Relaxed surfaces of Tl2Re3Cl18 (P1)

Miller indices refer to the conventional cell with roughly a = 10.9 Å, b = 10.9 Å, c = 6.8 Å, alpha = 74.3°, beta = 122.7°, gamma = 120.0°. A slab's termination, or an adsorbate's site, needn't be the most stable one. Unless it was free, the lattice is the bulk crystal's, which may come from another functional.

A (001) slab (72 Cl, 12 Re and 8 Tl atoms), relaxed in r2SCAN+rVV10 with the first 38 atoms held:
92
Lattice="11.0104 0 0 -0.0286 19.1359 0 0 0 22.9286" pbc="T T F"
Tl 9.176 9.505 8.646
Tl 3.657 19.073 8.646
Cl 5.755 1.029 10
Cl 9.099 0.95 10.014
Cl 1.753 1.202 10.005
Cl 3.466 4.032 10.032
Cl 0.153 4.123 10.003
Cl 7.367 4.332 10.017
Cl 9.107 7.175 9.996
Cl 5.815 7.253 10.033
Cl 1.826 7.702 10.037
Cl 3.58 10.518 10.014
Cl 0.236 10.597 10
Cl 7.244 10.77 10.005
Cl 8.957 13.6 10.032
Cl 5.644 13.691 10.003
Cl 1.848 13.9 10.017
Cl 3.587 16.743 9.996
Cl 0.296 16.821 10.033
Cl 7.317 17.27 10.037
Cl 3.687 1.877 12.929
Cl 10.905 2.033 12.941
Cl 7.561 2.102 12.945
Cl 9.276 4.921 12.892
Cl 5.424 5.385 12.947
Cl 2.121 5.47 12.905
Cl 3.827 8.302 12.932
Cl 10.775 8.539 12.899
Cl 7.46 8.587 12.919
Cl 9.178 11.445 12.929
Cl 5.385 11.601 12.941
Cl 2.041 11.67 12.945
Cl 3.757 14.488 12.892
Cl 7.612 15.038 12.905
Cl 10.915 14.953 12.947
Cl 9.318 17.87 12.932
Cl 5.256 18.107 12.899
Cl 1.94 18.155 12.919
Cl 7.424 8.128 7.249
Cl 1.904 17.696 7.249
Cl 7.474 1.944 7.294
Cl 0.116 2.23 7.287
Cl 3.42 2.174 7.266
Cl 1.838 5.086 7.295
Cl 9.04 5.246 7.3
Cl 5.698 5.318 7.313
Cl 3.566 8.599 7.313
Cl 0.262 8.681 7.271
Cl 1.954 11.512 7.294
Cl 8.91 11.742 7.266
Cl 5.607 11.798 7.287
Cl 7.329 14.654 7.295
Cl 3.52 14.814 7.3
Cl 0.178 14.886 7.313
Cl 5.753 18.249 7.271
Cl 9.057 18.167 7.313
Re 1.679 3.14 8.645
Re 7.459 6.142 8.647
Re 7.17 12.708 8.645
Re 1.94 15.71 8.647
Re 7.477 0.136 8.655
Re 1.957 9.704 8.655
Tl 3.684 6.344 8.789
Tl 9.175 15.912 8.789
Re 9.319 2.927 14.282
Tl 0.027 6.294 14.251
Re 3.818 6.49 14.293
Re 9.027 9.501 14.284
Re 3.8 12.495 14.282
Tl 5.518 15.862 14.251
Re 9.309 16.058 14.293
Re 3.507 19.069 14.284
Tl 5.549 3.13 14.394
Tl 0.03 12.698 14.394
Cl 1.997 0.888 15.644
Cl 10.954 3.991 15.638
Cl 2.081 7.359 15.639
Cl 9.128 7.557 15.645
Cl 7.488 10.456 15.644
Cl 5.434 13.559 15.638
Cl 7.572 16.927 15.639
Cl 3.609 17.125 15.645
Cl 5.299 0.849 15.681
Cl 9.253 1.128 15.659
Cl 7.659 4.012 15.682
Cl 3.72 4.489 15.69
Cl 5.425 7.321 15.654
Cl 10.79 10.417 15.681
Cl 3.734 10.696 15.659
Cl 2.139 13.58 15.682
Cl 9.211 14.057 15.69
Cl 10.916 16.889 15.654

A (001) slab (72 Cl, 12 Re and 8 Tl atoms, net moment 1 μB), relaxed in r2SCAN+rVV10 with the first 28 atoms held:
92
Lattice="11.0104 0 0 -0.0286 19.1359 0 0 0 25.8388" pbc="T T F"
Cl 7.487 1.948 12.932
Cl 0.11 2.232 12.919
Cl 3.425 2.185 12.899
Cl 1.828 5.09 12.929
Cl 9.045 5.246 12.941
Cl 5.702 5.316 12.945
Cl 7.417 8.134 12.892
Cl 3.565 8.599 12.947
Cl 0.262 8.684 12.905
Cl 1.968 11.516 12.932
Cl 5.601 11.8 12.919
Cl 8.916 11.753 12.899
Cl 7.319 14.658 12.929
Cl 3.526 14.814 12.941
Cl 0.182 14.884 12.945
Cl 1.897 17.702 12.892
Cl 9.056 18.167 12.947
Cl 5.753 18.252 12.905
Re 7.478 0.133 14.288
Re 1.68 3.143 14.28
Re 7.458 6.143 14.278
Tl 9.176 9.505 14.277
Re 1.959 9.701 14.288
Re 7.171 12.711 14.28
Re 1.939 15.711 14.278
Tl 3.657 19.073 14.277
Tl 3.689 6.346 14.416
Tl 9.18 15.914 14.416
Cl 0.268 12.741 4.779
Re 0.123 12.868 7.045
Cl 10.96 15.051 6.982
Cl 9.292 11.651 7.054
Cl 3.646 15.194 7.064
Cl 5.547 17.864 7.14
Cl 0.022 1.817 7.203
Cl 1.592 5.425 7.221
Cl 1.609 18.085 7.207
Cl 9.295 18.125 7.233
Cl 3.916 2.331 7.254
Cl 7.223 2.268 7.312
Cl 5.587 5.187 7.341
Cl 9.351 5.512 7.32
Cl 6.976 8.379 7.251
Cl 2.086 11.883 7.265
Cl 6.938 14.841 7.403
Cl 0.034 8.376 7.487
Cl 3.726 8.856 7.509
Cl 5.825 11.425 7.59
Re 5.192 15.91 8.54
Tl 1.81 3.191 8.574
Re 0.032 18.961 8.585
Re 5.608 3.349 8.657
Re 10.923 6.413 8.686
Re 5.616 9.405 8.729
Tl 7.25 19.072 8.713
Cl -0.01 12.992 9.411
Tl 7.684 12.962 9.811
Cl 3.741 17.12 9.811
Cl 1.698 0.863 9.937
Tl 1.292 10.017 9.937
Cl 4.883 14.084 9.912
Cl 10.982 17.118 9.929
Cl 9.393 0.866 9.976
Cl 5.491 1.333 10.015
Cl 3.867 4.194 10.011
Cl 7.205 4.185 10.035
Cl 10.922 4.344 9.964
Cl 1.732 7.036 10.026
Cl 5.377 7.551 10.021
Cl 7.5 10.024 10.033
Cl 6.976 16.761 9.998
Cl 9.434 7.297 10.124
Cl 4.245 10.605 10.224
Cl 6.059 7.469 15.492
Cl 5.747 1 15.645
Cl 1.739 1.167 15.621
Cl 3.471 3.919 15.586
Cl 9.193 7.131 15.581
Cl 1.69 7.729 15.58
Cl 0.228 10.629 15.607
Cl 5.636 13.676 15.635
Cl 3.576 16.767 15.641
Cl 9.078 0.975 15.654
Cl 0.156 4.103 15.659
Cl 7.302 4.383 15.661
Cl 3.571 10.497 15.659
Cl 7.269 10.785 15.655
Cl 8.941 13.629 15.678
Cl 1.874 13.911 15.659
Cl 0.279 16.795 15.684
Cl 7.345 17.272 15.689
Cl 4.21 6.51 17.222

A (001) slab (72 Cl, 12 Re and 8 Tl atoms, net moment 0.2 μB), relaxed in r2SCAN+rVV10 with the first 28 atoms held:
92
Lattice="11.0104 0 0 -0.0286 19.1359 0 0 0 25.8388" pbc="T T F"
Cl 7.487 1.948 12.932
Cl 0.11 2.232 12.919
Cl 3.425 2.185 12.899
Cl 1.828 5.09 12.929
Cl 9.045 5.246 12.941
Cl 5.702 5.316 12.945
Cl 7.417 8.134 12.892
Cl 3.565 8.599 12.947
Cl 0.262 8.684 12.905
Cl 1.968 11.516 12.932
Cl 5.601 11.8 12.919
Cl 8.916 11.753 12.899
Cl 7.319 14.658 12.929
Cl 3.526 14.814 12.941
Cl 0.182 14.884 12.945
Cl 1.897 17.702 12.892
Cl 9.056 18.167 12.947
Cl 5.753 18.252 12.905
Re 7.478 0.133 14.288
Re 1.68 3.143 14.28
Re 7.458 6.143 14.278
Tl 9.176 9.505 14.277
Re 1.959 9.701 14.288
Re 7.171 12.711 14.28
Re 1.939 15.711 14.278
Tl 3.657 19.073 14.277
Tl 3.689 6.346 14.416
Tl 9.18 15.914 14.416
Cl 0.284 12.705 4.802
Cl 10.97 15.05 6.971
Cl 9.304 11.647 7.087
Re 0.133 12.868 7.065
Cl 3.651 15.186 7.083
Cl 5.548 17.864 7.147
Cl 0.028 1.826 7.203
Cl 1.609 5.437 7.214
Cl 1.619 18.095 7.207
Cl 9.303 18.132 7.23
Cl 3.925 2.337 7.254
Cl 7.23 2.27 7.308
Cl 5.598 5.192 7.339
Cl 9.358 5.556 7.325
Cl 7.024 8.4 7.272
Cl 2.095 11.884 7.308
Cl 6.946 14.849 7.403
Cl 0.078 8.399 7.475
Cl 3.778 8.84 7.469
Cl 5.838 11.432 7.605
Tl 1.818 3.203 8.57
Re 5.201 15.911 8.553
Re 0.039 18.969 8.583
Re 5.619 3.355 8.655
Re 10.954 6.438 8.68
Re 5.623 9.405 8.729
Tl 7.256 19.074 8.711
Cl -0.007 13.028 9.429
Tl 7.698 12.983 9.818
Cl 3.752 17.128 9.822
Cl 1.702 0.873 9.938
Cl 4.896 14.084 9.926
Cl -0.021 17.125 9.925
Cl 9.398 0.873 9.974
Cl 5.498 1.339 10.012
Cl 3.88 4.201 10.009
Cl 7.219 4.185 10.028
Cl 10.943 4.374 9.962
Cl 1.769 7.07 10.017
Cl 5.397 7.545 10.01
Tl 1.218 10.028 9.986
Cl 6.988 16.767 10.003
Cl 9.474 7.339 10.125
Cl 7.473 10.042 10.065
Cl 4.209 10.577 10.205
Cl 3.534 3.682 15.523
Cl 5.998 7.449 15.532
Cl 5.748 0.99 15.649
Cl 1.66 1.119 15.569
Cl 9.172 7.154 15.59
Cl 1.565 7.808 15.555
Cl 0.213 10.699 15.562
Cl 5.634 13.675 15.636
Cl 3.575 16.766 15.639
Cl 9.075 0.977 15.656
Cl 0.223 4.142 15.67
Cl 7.315 4.379 15.678
Cl 3.563 10.484 15.666
Cl 7.27 10.787 15.653
Cl 8.937 13.634 15.68
Cl 1.877 13.91 15.655
Cl 0.28 16.792 15.686
Cl 7.347 17.273 15.689
Cl 3.634 6.192 17.037

A (01-1) slab (108 Cl, 18 Re and 12 Tl atoms), relaxed in r2SCAN+rVV10 with the first 78 atoms held:
138
Lattice="11.2154 0 0 -3.524 21.8088 0 0 0 31.7739" pbc="T T F"
Cl 3.125 6.017 11.776
Cl 1.363 16.921 11.776
Cl 9.654 1.276 11.955
Cl 8.369 8.899 11.982
Cl 7.892 12.18 11.955
Cl 6.607 19.803 11.982
Cl 9.209 5.34 12.111
Cl 7.447 16.244 12.111
Re 6.66 10.213 12.661
Re 4.898 21.117 12.661
Cl 5.824 4.691 13.242
Cl 4.062 15.595 13.242
Cl 5.378 8.463 13.341
Cl 3.616 19.367 13.341
Cl 6.703 0.836 13.413
Cl 4.941 11.741 13.413
Cl 0.696 4.057 13.542
Cl -1.066 14.961 13.542
Cl 0.21 7.336 13.602
Cl -1.552 18.24 13.602
Cl 1.736 0.339 13.806
Cl -0.026 11.243 13.806
Re 10.069 5.483 14.206
Re 8.307 16.388 14.206
Tl 10.787 1.771 14.272
Tl 9.025 12.676 14.272
Cl 7.623 10.44 14.812
Cl 5.861 21.344 14.812
Cl 8.89 3.552 14.912
Cl 8.423 6.85 14.949
Cl 7.128 14.457 14.912
Cl 6.661 17.755 14.949
Cl 3.926 2.315 15.3
Cl 2.623 9.925 15.275
Cl 2.164 13.219 15.3
Cl 0.861 20.83 15.275
Cl 3.427 6.093 15.38
Cl 1.665 16.997 15.38
Re 2.717 0.532 16.003
Tl 1.341 7.678 16.022
Re 0.955 11.436 16.003
Tl -0.421 18.583 16.022
Cl -0.131 5.523 16.41
Cl -1.893 16.428 16.41
Cl 0.893 1.895 16.627
Cl -0.419 9.527 16.624
Cl -0.869 12.799 16.627
Cl -2.181 20.432 16.624
Cl 6.137 4.777 16.833
Cl 5.661 8.059 16.806
Cl 4.375 15.682 16.833
Cl 3.899 18.963 16.806
Cl 6.977 1.218 16.962
Cl 5.215 12.123 16.962
Re 4.428 6.091 17.512
Re 2.666 16.996 17.512
Cl 3.592 0.569 18.093
Cl 1.83 11.474 18.093
Cl 3.146 4.341 18.192
Cl 1.384 15.246 18.192
Cl 2.709 7.619 18.264
Cl 0.947 18.523 18.264
Cl 7.918 10.84 18.393
Cl 6.156 21.744 18.393
Cl 9.194 3.214 18.453
Cl 7.432 14.119 18.453
Cl 8.957 7.122 18.657
Cl 7.195 18.026 18.657
Re 7.837 1.362 19.057
Tl 6.793 8.554 19.123
Re 6.075 12.266 19.057
Tl 5.031 19.459 19.123
Cl 5.391 6.318 19.663
Cl 3.629 17.223 19.663
Cl 6.191 2.729 19.799
Cl 4.897 10.335 19.763
Cl 4.429 13.633 19.799
Cl 3.135 21.24 19.763
Cl 0.187 9.552 7.309
Cl -1.575 20.456 7.309
Cl 4.4 0.367 8.716
Cl 2.639 11.272 8.716
Cl 2.642 7.916 8.81
Cl 0.88 18.821 8.81
Cl 3.961 4.369 9.03
Cl 2.199 15.273 9.03
Re 1.08 9.542 9.379
Re -0.682 20.447 9.379
Tl 1.094 5.245 9.785
Tl -0.668 16.15 9.785
Cl -0.352 7.884 10.124
Cl -2.114 18.788 10.124
Cl 1.425 0.271 10.152
Cl -0.337 11.176 10.152
Cl 6.135 6.43 10.432
Cl 4.373 17.334 10.432
Cl 6.642 3.131 10.459
Cl 5.678 10.208 10.526
Cl 4.88 14.035 10.459
Cl 3.916 21.113 10.526
Tl 5.337 0.894 11.127
Re 4.93 4.676 11.143
Tl 3.575 11.799 11.127
Re 3.168 15.581 11.143
Cl 2.143 9.612 11.573
Cl 0.381 20.516 11.573
Cl 3.601 2.743 11.818
Cl 1.839 13.647 11.818
Cl 0.403 5.794 20.118
Cl -1.359 16.698 20.118
Cl 1.226 2.012 20.162
Cl -0.096 9.086 20.162
Cl -0.536 12.916 20.162
Cl -1.858 19.991 20.162
Tl 10.411 3.501 20.854
Re 9.932 7.281 20.857
Tl 8.649 14.405 20.854
Re 8.17 18.186 20.857
Cl 8.837 1.433 21.271
Cl 7.075 12.337 21.271
Cl 8.622 5.327 21.483
Cl 8.071 8.594 21.495
Cl 6.86 16.231 21.483
Cl 6.309 19.498 21.495
Cl 3.877 0.62 21.603
Cl 2.115 11.524 21.604
Cl 3.267 3.918 21.799
Cl 1.505 14.822 21.799
Re 2.277 1.961 22.388
Re 0.515 12.865 22.388
Cl 0.804 0.308 22.885
Cl -0.411 7.357 22.945
Cl -0.958 11.212 22.885
Cl -2.173 18.261 22.945
Cl 0.431 3.443 23.152
Cl -1.331 14.347 23.152
Cl 3.16 1.985 24.465
Cl 1.398 12.89 24.466

A (-111) slab (72 Cl, 12 Re and 8 Tl atoms), relaxed in r2SCAN+rVV10 with the first 40 atoms held:
92
Lattice="11.0104 0 0 3.6899 16.9812 0 0 0 29.7313" pbc="T T F"
Re 1.967 4.899 11.831
Re 9.318 13.39 11.831
Cl 11.335 6.649 12.133
Cl 7.674 15.14 12.133
Cl 3.616 6.567 12.157
Cl 10.966 15.057 12.157
Cl 8.945 1.022 13.424
Cl 5.629 1.071 13.408
Cl 5.285 9.513 13.424
Cl 12.98 9.562 13.408
Cl 1.997 0.867 13.606
Cl 9.347 9.357 13.606
Re 7.2 2.656 13.822
Re 3.54 11.146 13.822
Cl 1.876 4.453 14.059
Cl 9.226 12.944 14.059
Cl 5.673 4.288 14.186
Cl 13.023 12.778 14.186
Cl 8.985 4.239 14.269
Cl 5.325 12.729 14.269
Cl 7.641 7.22 15.465
Cl 3.981 15.711 15.465
Cl 10.944 7.185 15.553
Cl 7.284 15.675 15.553
Re 1.988 0.409 15.825
Cl 3.785 6.8 15.819
Re 9.338 8.899 15.825
Cl 11.135 15.291 15.819
Tl 9.205 0.254 15.947
Tl 5.544 8.745 15.947
Cl 7.273 2.102 16.125
Cl 3.612 10.593 16.125
Cl 11.275 1.969 16.236
Cl 7.614 10.46 16.236
Cl 3.609 1.92 16.299
Cl 10.959 10.411 16.299
Cl 2.07 4.726 17.728
Cl 9.42 13.217 17.728
Cl 5.414 4.672 17.772
Cl 12.764 13.162 17.772
Cl 7.338 7.979 7.327
Cl 3.678 16.47 7.327
Cl 8.912 5.755 9.203
Cl 5.251 14.246 9.203
Cl 5.62 5.916 9.285
Cl 12.97 14.406 9.285
Re 7.257 7.493 9.52
Re 3.597 15.983 9.52
Cl 1.889 5.52 9.564
Cl 9.239 14.011 9.564
Cl 9.333 0.644 9.938
Cl 5.672 9.135 9.938
Cl 1.616 0.441 10.061
Cl 8.966 8.931 10.061
Tl 6.218 0.017 10.275
Tl 2.558 8.507 10.275
Cl 3.504 3.305 11.418
Cl 11.18 3.395 11.421
Cl 10.854 11.796 11.418
Cl 7.52 11.885 11.421
Cl 7.308 3.188 11.513
Cl 3.648 11.679 11.513
Tl 9.194 5.133 11.758
Tl 5.534 13.624 11.758
Cl 7.263 6.909 11.894
Cl 3.603 15.399 11.894
Cl 9.219 4.538 17.818
Cl 5.559 13.029 17.817
Re 3.822 6.236 18.179
Tl 11.032 6.406 18.153
Cl 9.239 8.338 18.191
Re 11.172 14.726 18.179
Tl 7.372 14.897 18.153
Cl 5.579 16.829 18.191
Cl 2.133 7.947 18.506
Cl 5.446 7.937 18.501
Cl 9.483 16.438 18.506
Cl 12.796 16.428 18.501
Cl 7.436 2.461 19.736
Cl 3.776 10.951 19.736
Cl 10.778 2.564 19.797
Cl 7.118 11.054 19.797
Re 9.034 3.962 20.227
Re 5.374 12.452 20.227
Cl 7.641 5.741 20.331
Cl 3.98 14.231 20.331
Cl 3.771 5.782 20.401
Cl 11.121 14.273 20.401
Cl 10.802 5.643 20.65
Cl 7.141 14.133 20.65
Cl 8.946 3.495 22.419
Cl 5.286 11.985 22.419

A (011) slab (108 Cl, 18 Re and 12 Tl atoms), relaxed in r2SCAN+rVV10 with the first 76 atoms held:
138
Lattice="14.4108 0 0 0.2848 16.9853 0 0 0 30.8331" pbc="T T F"
Cl 8.044 4.304 12
Cl 0.981 12.797 12
Cl 10.472 1.014 12.107
Cl 3.409 9.506 12.107
Cl 2.083 2.013 12.223
Tl 12.279 2.917 12.178
Cl 14.414 4.577 12.155
Re 9.775 5.75 12.248
Cl 5.527 6.956 12.167
Cl 9.431 10.505 12.223
Tl 5.216 11.41 12.178
Cl 7.351 13.07 12.155
Re 2.712 14.242 12.248
Cl 12.875 15.448 12.167
Cl 11.712 7.202 12.429
Cl 4.649 15.694 12.429
Cl 2.527 6.712 13.624
Cl 9.875 15.204 13.624
Cl 6.951 1.112 13.733
Cl 4.868 3.704 13.682
Cl 14.298 9.604 13.733
Cl 12.216 12.196 13.682
Cl 8.722 6.971 13.839
Re 4.432 8.087 13.789
Cl 1.659 15.463 13.839
Re 11.78 16.579 13.789
Cl 10.803 4.37 13.878
Cl 3.74 12.863 13.878
Cl 13.265 1.157 13.963
Cl 6.202 9.65 13.963
Cl 3.966 0.871 15.13
Cl 11.314 9.364 15.13
Re 5.795 2.436 15.315
Re 13.142 10.929 15.315
Cl 10.322 0.936 15.424
Cl 1.174 3.539 15.382
Cl 13.522 6.135 15.373
Cl 3.259 9.429 15.424
Cl 8.522 12.032 15.382
Cl 6.459 14.627 15.373
Cl 5.291 6.819 15.47
Tl 1.075 7.972 15.516
Cl 12.638 15.312 15.47
Tl 8.422 16.465 15.516
Cl 7.59 3.796 15.563
Cl 0.527 12.289 15.563
Cl 12.622 3.283 16.847
Cl 5.559 11.775 16.847
Tl 2.446 1.896 17.025
Cl 4.581 3.555 17.003
Cl 10.105 5.934 17.014
Cl 7.987 8.484 16.955
Tl 9.794 10.388 17.025
Cl 11.928 12.048 17.003
Cl 3.042 14.427 17.014
Cl 0.924 16.977 16.955
Cl 6.661 0.991 17.07
Re 14.353 4.728 17.096
Cl 14.009 9.484 17.07
Re 7.29 13.221 17.096
Cl 1.879 6.18 17.277
Cl 9.227 14.672 17.277
Cl 9.446 2.682 18.53
Cl 7.105 5.69 18.472
Cl 2.383 11.175 18.53
Cl 14.453 14.183 18.472
Cl 11.529 0.09 18.581
Re 9.01 7.065 18.636
Cl 4.466 8.583 18.581
Re 1.947 15.557 18.636
Cl 0.97 3.348 18.726
Cl 13.3 5.949 18.687
Cl 8.318 11.841 18.726
Cl 6.237 14.442 18.687
Cl 3.432 0.135 18.811
Cl 10.78 8.628 18.811
Cl 0.904 7.934 7.377
Cl 8.252 16.427 7.377
Cl 5.899 2.082 7.471
Cl 13.247 10.574 7.471
Cl 0.264 4.716 8.839
Cl 12.307 7.773 8.764
Cl 7.612 13.208 8.839
Cl 5.244 16.265 8.764
Re 6.955 0.695 8.927
Cl 2.363 2.125 8.885
Re 14.303 9.188 8.927
Cl 9.711 10.617 8.885
Cl 8.743 2.061 9.143
Cl 1.68 10.553 9.143
Cl 13.795 1.884 10.284
Cl 6.732 10.376 10.284
Re 1.208 3.454 10.466
Cl 11.008 4.557 10.543
Cl 8.961 7.168 10.53
Re 8.556 11.947 10.466
Cl 3.945 13.049 10.543
Cl 1.898 15.66 10.53
Cl 5.738 1.998 10.639
Cl 13.086 10.49 10.639
Tl 3.592 0.504 10.652
Cl 2.992 4.833 10.699
Cl 0.503 7.875 10.687
Tl 10.94 8.997 10.652
Cl 10.34 13.325 10.699
Cl 7.85 16.367 10.687
Cl 1.539 8.314 19.964
Cl 8.887 16.806 19.964
Cl 3.712 5.087 20.081
Cl 11.06 13.58 20.081
Re 10.299 1.423 20.177
Re 3.236 9.916 20.177
Cl 9.891 5.8 20.298
Tl 5.588 6.941 20.316
Cl 7.815 8.37 20.295
Cl 2.828 14.293 20.298
Tl 12.936 15.434 20.316
Cl 0.752 16.862 20.295
Cl 5.706 2.471 20.477
Cl 12.109 2.76 20.48
Cl 13.054 10.964 20.477
Cl 5.046 11.253 20.48
Cl 2.646 2.367 21.709
Cl 9.994 10.859 21.709
Cl 9.101 2.51 21.842
Cl 2.038 11.002 21.842
Cl 4.166 8.472 21.918
Cl 11.514 16.965 21.918
Re 4.41 3.764 21.977
Re 11.758 12.257 21.977
Cl 6.337 5.241 22.164
Cl 13.685 13.734 22.164
Tl 6.876 0.458 22.337
Tl 14.223 8.95 22.337
Cl 3.258 5.193 23.337
Cl 10.606 13.685 23.337
Cl 5.233 2.589 23.796
Cl 12.581 11.082 23.796

A (10-1) slab (72 Cl, 12 Re and 8 Tl atoms), relaxed in r2SCAN+rVV10 with the first 38 atoms held:
92
Lattice="11.2154 0 0 3.2284 16.6781 0 0 0 28.4927" pbc="T T F"
Cl 5.189 0.479 11.537
Cl 12.411 8.818 11.537
Cl 7.423 2.908 11.553
Cl 3.429 11.247 11.553
Cl 6.659 6.48 12.634
Cl 13.881 14.819 12.634
Cl 1.631 0.615 12.706
Cl 8.853 8.954 12.706
Cl 4.471 3.398 12.995
Cl 11.693 11.737 12.995
Tl 8.555 4.658 13.149
Tl 4.562 12.997 13.149
Re 6.19 1.718 13.272
Re 2.197 10.057 13.272
Cl 7.899 0.254 13.484
Cl 3.906 8.593 13.484
Cl 10.719 3.222 13.603
Cl 6.726 11.561 13.603
Cl 1.694 5.698 13.669
Cl 8.916 14.037 13.669
Cl 4.908 0.69 14.843
Cl 12.13 9.029 14.843
Cl 7.153 3.154 14.889
Cl 3.16 11.493 14.889
Cl 9.877 6.129 14.993
Cl 5.884 14.468 14.993
Re 11.701 4.657 15.278
Re 7.707 12.996 15.278
Cl 2.154 3.005 15.566
Cl 9.375 11.344 15.566
Cl 4.746 5.773 15.659
Cl 6.962 8.264 15.711
Cl 11.968 14.112 15.659
Cl 14.184 16.604 15.711
Cl 10.327 3.466 16.894
Cl 6.333 11.805 16.894
Cl 1.361 5.903 16.956
Cl 8.583 14.242 16.956
Cl 3.937 6.217 7.388
Cl 11.158 14.556 7.388
Cl 1.698 3.716 7.464
Cl 8.92 12.055 7.465
Cl 12.206 6.713 8.674
Cl 8.212 15.052 8.674
Re 2.65 5.193 8.897
Re 9.872 13.532 8.897
Cl 4.385 3.476 9.211
Cl 11.607 11.815 9.211
Cl 7.005 6.275 9.328
Cl 3.012 14.614 9.328
Cl 1.995 0.434 9.378
Cl 9.216 8.773 9.378
Cl 1.3 3.98 10.59
Cl 8.522 12.319 10.59
Cl 10.188 0.824 10.722
Cl 3.555 6.204 10.712
Cl 6.195 9.163 10.722
Cl 10.777 14.543 10.712
Re 7.852 7.628 10.937
Re 3.858 15.967 10.937
Tl 3.105 2.158 11.108
Tl 10.327 10.497 11.108
Cl 9.686 6.081 11.239
Cl 5.692 14.42 11.239
Cl 7.952 0.295 17.111
Cl 3.959 8.634 17.111
Re 5.589 7.061 17.303
Re 12.811 15.4 17.303
Tl 0.882 1.555 17.439
Tl 8.104 9.894 17.439
Cl 7.448 5.635 17.555
Cl 3.454 13.974 17.555
Cl 3.007 0.007 17.748
Cl 10.229 8.346 17.748
Cl 5.176 2.457 18.162
Cl 12.398 10.796 18.162
Cl 10.572 0.118 19.041
Cl 4.449 5.933 18.977
Cl 6.579 8.457 19.041
Cl 11.671 14.272 18.977
Cl 2.136 2.808 19.367
Cl 9.358 11.147 19.367
Re 3.907 1.154 19.655
Re 11.129 9.493 19.655
Cl 1.58 7.991 19.853
Cl 8.802 16.33 19.853
Tl 6.697 4.174 20.046
Tl 2.703 12.513 20.046
Cl 9.695 8.309 20.986
Cl 5.701 16.649 20.986
Cl 4.65 2.396 21.468
Cl 11.872 10.735 21.468

A (100) slab (72 Cl, 12 Re and 8 Tl atoms), relaxed in r2SCAN+rVV10 with the first 58 atoms held:
92
Lattice="6.7453 0 0 -0.6552 21.206 0 0 0 33.0981" pbc="T T F"
Cl 2.86 10.486 12.125
Cl 5.905 21.089 12.125
Cl 1.98 7.27 12.179
Re 3.995 8.525 12.241
Cl 5.025 17.873 12.179
Re 0.294 19.128 12.241
Tl 3.136 4.842 12.302
Tl 6.181 15.445 12.302
Cl 5.219 6.447 12.515
Cl 6.073 9.642 12.463
Cl 1.519 17.05 12.515
Cl 2.372 20.245 12.463
Cl 4.333 2.578 12.893
Cl 0.632 13.181 12.893
Cl 3.779 8.548 14.654
Cl 0.079 19.151 14.654
Cl 2.954 4.781 14.992
Cl 5.999 15.384 14.992
Cl 2.039 1.612 15.092
Tl 6.073 9.783 15.138
Cl 5.084 12.215 15.092
Tl 2.372 20.386 15.138
Re 4.157 2.779 15.298
Cl 6.139 3.892 15.333
Re 0.456 13.382 15.298
Cl 2.439 14.495 15.333
Cl 5.246 0.681 15.425
Cl 1.546 11.284 15.425
Cl 0.508 7.387 15.555
Cl 3.553 17.99 15.555
Cl 3.906 2.839 17.543
Cl 0.205 13.441 17.543
Cl 5.039 6.296 17.8
Cl 5.897 9.489 17.753
Cl 1.339 16.899 17.8
Cl 2.196 20.092 17.753
Re 0.289 7.365 17.906
Re 3.334 17.968 17.906
Cl 2.357 8.644 17.986
Cl 5.402 19.247 17.986
Cl 1.48 5.447 18.102
Cl 4.525 16.05 18.102
Cl 0.528 1.788 18.29
Cl 3.573 12.391 18.29
Cl 0.137 7.572 20.257
Cl 3.182 18.175 20.257
Cl 5.895 3.913 20.42
Cl 2.195 14.516 20.42
Cl 5.015 0.697 20.474
Re 0.284 1.951 20.536
Cl 1.315 11.3 20.474
Re 3.329 12.554 20.536
Tl 2.471 8.871 20.597
Tl 5.516 19.474 20.597
Cl 2.362 3.069 20.758
Cl 4.554 10.476 20.811
Cl 5.407 13.672 20.758
Cl 0.854 21.079 20.811
Cl 1.316 3.169 7.319
Cl 4.361 13.772 7.319
Cl 0.118 5.428 9.432
Cl 3.163 16.031 9.432
Cl 5.845 2.23 9.504
Re 1.028 3.355 9.543
Cl 2.145 12.833 9.504
Re 4.074 13.958 9.543
Cl 3.178 4.613 9.701
Cl 6.223 15.216 9.701
Cl 2.334 1.569 10.037
Cl 4.258 8.378 9.994
Cl 5.379 12.172 10.037
Cl 0.558 18.981 9.994
Cl 0.822 3.623 11.987
Cl 3.867 14.226 11.987
Cl 3.692 6.59 21.141
Cl -0.008 17.193 21.142
Cl 0.072 1.935 22.897
Cl 3.118 12.538 22.897
Cl 2.16 8.661 23.232
Cl 5.205 19.264 23.232
Cl 1.742 5.354 23.449
Cl 4.787 15.957 23.449
Tl 3.129 2.521 23.504
Cl 5.407 8.161 23.457
Tl 6.174 13.124 23.504
Cl 1.707 18.764 23.457
Re 3.595 6.759 23.558
Re -0.105 17.362 23.558
Cl 4.992 4.93 23.735
Cl 1.292 15.533 23.735
Cl 3.393 6.973 25.797
Cl -0.307 17.576 25.797
